Relaxed crystal structures

HfP (P63/mmc), relaxed in r2SCAN:
{"group": "P6_3/mmc", "cell": {"a": 3.656, "c": 6.357}, "sites": [["Hf", "2a", 0, 0, 0], ["P", "2c", "1/3", "2/3", 0.25]]}

PbP (I4mm), relaxed in r2SCAN:
{"group": "I4mm", "cell": {"a": 3.978, "c": 6.332}, "sites": [["Pb", "2a", 0, 0, 0], ["P", "2a", 0, 0, 0.4312]]}

PbP (Fm-3m), relaxed in r2SCAN:
{"group": "Fm-3m", "cell": {"a": 5.769}, "sites": [["Pb", "4a", 0, 0, 0], ["P", "4b", 0.5, 0.5, 0.5]]}

PbP (Pmma), relaxed in r2SCAN:
{"group": "Pmma", "cell": {"a": 3.315, "b": 4.139, "c": 8.643}, "sites": [["P", "2e", 0.25, 0, 0.0833], ["Pb", "2f", 0.25, 0.5, 0.2972]]}

SnP (Pmma), relaxed in PBEsol:
{"group": "Pmma", "cell": {"a": 3.215, "b": 3.887, "c": 8.349}, "sites": [["P", "2e", 0.25, 0, 0.0892], ["Sn", "2f", 0.25, 0.5, 0.305]]}

TaP (P63/mmc), relaxed in r2SCAN:
{"group": "P6_3/mmc", "cell": {"a": 3.294, "c": 6.678}, "sites": [["Ta", "2a", 0, 0, 0], ["P", "2c", "1/3", "2/3", 0.25]]}
